Relaxed structures from a DFT study of an adatom of Cl on free-standing monolayer 1T-HfS2

They can include metastable forms and reference structures, such as a clean host or a free molecule. Learned potentials proposed many of the starting structures, and made any amorphous part.

A slab (ClHf36S72, charge +1), relaxed in rev-vdW-DF2:
109
Lattice="21.7761 0 0 -10.888 18.8586 0 0 0 19" pbc="T T F"
S 1.797 1.058 7.12
S 19.981 1.058 7.12
S 0.001 4.168 7.119
S 3.733 4.249 7.106
S 18.045 4.25 7.105
S 10.889 16.644 7.107
S 5.461 1.061 7.161
S 9.081 1.061 7.193
S 12.697 1.061 7.193
S 16.318 1.061 7.161
S 7.285 4.207 7.207
S 10.889 4.206 7.222
S 14.493 4.207 7.206
S -1.833 7.34 7.16
S 1.836 7.34 7.161
S 5.472 7.346 7.207
S 9.084 7.339 7.24
S 12.694 7.339 7.24
S 16.306 7.347 7.206
S -3.644 10.475 7.193
S 0.001 10.48 7.17
S 3.646 10.475 7.193
S 7.274 10.468 7.222
S 10.889 10.465 7.24
S 14.504 10.469 7.221
S -5.452 13.607 7.193
S -1.816 13.618 7.182
S 1.818 13.618 7.182
S 5.454 13.607 7.193
S 9.077 13.59 7.207
S 12.701 13.589 7.207
S -7.262 16.742 7.162
S 7.264 16.742 7.162
S -3.625 16.761 7.171
S 0.001 16.766 7.182
S 3.628 16.761 7.171
Hf 1.955 3.223 8.436
Hf 19.821 3.224 8.435
Hf 10.89 18.696 8.437
Hf 5.498 3.141 8.643
Hf 16.28 3.141 8.642
Hf -3.654 6.332 8.641
Hf 0.001 6.297 8.572
Hf 3.655 6.332 8.642
Hf -1.81 9.439 8.614
Hf 1.812 9.439 8.614
Hf -3.624 12.575 8.636
Hf 0.001 12.576 8.629
Hf 3.626 12.574 8.636
Hf -9.045 15.67 8.643
Hf -5.432 15.713 8.615
Hf -1.81 15.713 8.629
Hf 1.812 15.713 8.629
Hf 5.435 15.714 8.615
Hf 9.047 15.67 8.643
Hf -3.621 18.85 8.615
Hf 3.624 18.85 8.615
Hf -7.249 18.853 8.573
Hf 0.001 18.853 8.636
Hf 7.251 18.853 8.573
Hf 9.089 3.144 8.662
Hf 12.689 3.144 8.662
Hf 7.273 6.293 8.681
Hf 10.889 6.29 8.697
Hf 14.505 6.293 8.681
Hf -5.452 9.441 8.662
Hf 5.453 9.44 8.663
Hf 9.078 9.426 8.698
Hf 12.7 9.426 8.697
Hf -7.252 12.559 8.662
Hf 7.253 12.558 8.663
Hf 10.889 12.556 8.682
S 0.001 2.095 9.861
S 3.589 2.111 10.006
S 18.189 2.111 10.006
S -1.807 5.194 10.005
S 1.808 5.194 10.006
S -9.107 17.838 10.007
S 9.109 17.839 10.007
S 7.253 2.08 10.094
S 10.889 2.082 10.108
S 14.525 2.081 10.093
S 5.432 5.231 10.093
S 9.071 5.227 10.13
S 12.707 5.227 10.13
S 16.346 5.231 10.092
S -3.612 8.382 10.093
S 0.001 8.355 10.052
S 3.614 8.382 10.093
S 7.249 8.383 10.131
S 10.889 8.381 10.149
S 14.53 8.383 10.13
S -5.431 11.531 10.107
S -1.808 11.518 10.077
S 1.81 11.518 10.078
S 5.434 11.531 10.108
S 9.067 11.533 10.131
S 12.711 11.532 10.131
S -7.248 14.68 10.094
S -3.631 14.675 10.078
S 0.001 14.667 10.08
S 3.633 14.675 10.078
S 7.251 14.68 10.094
S 10.889 14.682 10.094
S -5.465 17.823 10.052
S -1.822 17.809 10.078
S 1.824 17.809 10.078
S 5.467 17.823 10.052
Cl 0.001 2.096 11.895

A slab (ClHf36S72, net moment 1 μB), relaxed in rev-vdW-DF2:
109
Lattice="21.7761 0 0 -10.888 18.8586 0 0 0 19" pbc="T T F"
S 1.843 1.065 6.945
S 16.302 1.064 6.949
S 19.96 1.065 6.941
S 9.072 13.586 6.948
S 7.243 16.755 6.942
S 10.902 16.754 6.94
S 5.449 1.051 6.988
S 9.074 1.051 6.994
S 12.698 1.051 6.991
S 0.006 4.198 6.975
S 3.634 4.194 6.988
S 7.261 4.193 6.997
S 10.886 4.192 6.998
S 14.512 4.194 6.991
S 18.139 4.198 6.977
S -1.815 7.337 6.987
S 1.817 7.336 6.99
S 5.446 7.333 6.995
S 9.073 7.332 6.998
S 12.7 7.332 6.995
S 16.328 7.335 6.991
S -3.63 10.477 6.992
S 0 10.477 6.993
S 3.63 10.474 6.992
S 7.258 10.472 6.991
S 10.888 10.471 6.99
S 14.516 10.473 6.99
S -5.442 13.618 6.986
S -1.815 13.62 6.992
S 1.812 13.619 6.988
S 5.441 13.611 6.978
S 12.705 13.611 6.976
S -7.25 16.765 6.974
S -3.626 16.765 6.989
S -0.002 16.765 6.991
S 3.62 16.766 6.978
Hf 0.029 0.017 8.347
Hf 9.073 15.682 8.349
Hf 7.259 0.001 8.44
Hf 10.887 0.001 8.442
Hf 18.117 0.017 8.351
Hf -1.815 3.143 8.415
Hf 1.814 3.148 8.433
Hf 5.443 3.143 8.44
Hf 9.073 3.144 8.448
Hf 12.703 3.143 8.443
Hf 16.332 3.148 8.436
Hf -3.629 6.286 8.434
Hf -0.001 6.287 8.433
Hf 3.63 6.287 8.441
Hf 7.259 6.286 8.449
Hf 10.887 6.286 8.449
Hf 14.516 6.287 8.442
Hf -5.444 9.429 8.442
Hf -1.815 9.43 8.441
Hf 1.814 9.43 8.443
Hf 5.444 9.428 8.443
Hf 9.073 9.43 8.443
Hf 12.702 9.428 8.442
Hf -7.259 12.573 8.433
Hf -3.63 12.572 8.441
Hf -0.001 12.572 8.442
Hf 3.628 12.573 8.435
Hf 7.254 12.571 8.436
Hf 10.892 12.571 8.435
Hf -9.074 15.716 8.414
Hf -5.445 15.715 8.432
Hf -1.815 15.716 8.442
Hf 1.815 15.715 8.435
Hf 5.444 15.715 8.417
Hf -7.255 18.856 8.432
Hf 3.625 18.856 8.437
S 9.074 17.811 9.778
S -0.005 2.072 9.851
S 3.623 2.092 9.881
S 7.256 2.094 9.892
S 10.889 2.094 9.894
S 14.523 2.092 9.885
S 18.152 2.072 9.853
S -1.815 5.229 9.877
S 1.811 5.234 9.885
S 5.441 5.237 9.893
S 9.073 5.238 9.898
S 12.705 5.238 9.895
S 16.335 5.235 9.887
S -3.629 8.379 9.888
S -0.001 8.378 9.888
S 3.629 8.381 9.892
S 7.258 8.384 9.894
S 10.888 8.384 9.894
S 14.517 8.382 9.892
S -5.447 11.527 9.887
S -1.815 11.525 9.89
S 1.817 11.527 9.889
S 5.445 11.53 9.887
S 9.073 11.532 9.884
S 12.701 11.53 9.886
S -7.268 14.673 9.875
S -3.633 14.67 9.887
S 0.002 14.669 9.889
S 3.637 14.673 9.879
S 7.277 14.685 9.853
S 10.87 14.685 9.852
S -9.097 17.819 9.85
S -5.45 17.81 9.884
S -1.816 17.811 9.891
S 1.819 17.81 9.887
S 5.467 17.818 9.854
Cl 9.082 17.808 12.06

A slab (ClHf36S72, charge -1), relaxed in rev-vdW-DF2:
109
Lattice="21.7761 0 0 -10.888 18.8586 0 0 0 19" pbc="T T F"
S 10.888 4.183 6.945
S 9.067 7.337 6.945
S 12.709 7.337 6.945
S 9.054 1.037 6.969
S 12.721 1.037 6.969
S 7.219 4.168 6.99
S 14.557 4.168 6.99
S -1.799 7.31 7.005
S 1.799 7.31 7.004
S 5.425 7.323 6.969
S 16.351 7.323 6.97
S -3.625 10.48 6.954
S 0 10.469 6.951
S 3.624 10.479 6.953
S 7.259 10.498 6.968
S 10.888 10.522 6.989
S 14.518 10.499 6.969
S -5.457 13.646 7.004
S -1.822 13.624 6.951
S 1.821 13.624 6.95
S 5.457 13.645 7.003
S -3.658 16.762 7.004
S 0 16.758 6.954
S 3.658 16.762 7.003
S 5.38 1.027 7.094
S 16.396 1.026 7.093
S 0 4.146 7.141
S 3.579 4.146 7.094
S 18.198 4.146 7.094
S 9.087 13.687 7.092
S 12.689 13.686 7.093
S -7.298 16.786 7.141
S 7.298 16.786 7.14
S 1.615 0.933 7.546
S 20.162 0.932 7.545
S 10.888 16.995 7.545
Hf 9.071 3.139 8.401
Hf 12.705 3.139 8.401
Hf 7.254 6.286 8.401
Hf 10.888 6.286 8.386
Hf 14.522 6.286 8.402
Hf -5.442 9.43 8.4
Hf -1.814 9.428 8.414
Hf 1.814 9.428 8.413
Hf 5.442 9.43 8.398
Hf 9.071 9.433 8.4
Hf 12.705 9.433 8.401
Hf -3.63 12.574 8.414
Hf 0 12.572 8.39
Hf 3.63 12.574 8.412
Hf -1.816 15.716 8.413
Hf 1.816 15.716 8.413
Hf 0 18.856 8.399
Hf 5.438 3.139 8.521
Hf 16.338 3.139 8.52
Hf -3.619 6.283 8.46
Hf 0 6.28 8.508
Hf 3.619 6.283 8.459
Hf -7.256 12.583 8.459
Hf 7.256 12.583 8.457
Hf 10.888 12.579 8.519
Hf -5.45 15.719 8.507
Hf 5.45 15.719 8.506
Hf -3.637 18.851 8.459
Hf 3.638 18.851 8.458
Hf 3.621 -0.001 8.653
Hf 18.156 -0.001 8.653
Hf -1.81 3.135 8.654
Hf 1.809 3.136 8.653
Hf -9.078 15.723 8.652
Hf 9.077 15.722 8.651
Hf 0 0 9.609
S 10.888 2.096 9.849
S 9.082 5.244 9.842
S 12.694 5.243 9.842
S 7.259 8.382 9.848
S 10.888 8.372 9.842
S 14.517 8.382 9.849
S 7.305 2.098 9.904
S 14.471 2.098 9.904
S 5.47 5.278 9.904
S 16.307 5.277 9.904
S -3.635 8.413 9.871
S 0 8.432 9.889
S 3.635 8.413 9.87
S -5.42 11.504 9.871
S -1.805 11.53 9.853
S 1.805 11.531 9.852
S 5.42 11.504 9.869
S 9.052 11.483 9.902
S 12.723 11.483 9.903
S -3.586 14.643 9.889
S 3.586 14.643 9.888
S 0 14.657 9.852
S -1.785 17.8 9.87
S 1.785 17.8 9.87
S -1.841 5.349 9.991
S 1.841 5.349 9.99
S -7.177 14.59 9.99
S 7.176 14.589 9.989
S -5.335 17.779 9.99
S 5.335 17.778 9.989
S 3.708 2.141 10.068
S 18.068 2.141 10.067
S 10.888 14.576 10.066
S 0 2.477 10.26
S -8.743 17.62 10.259
S 8.742 17.619 10.259
Cl 0.002 0.001 12.055
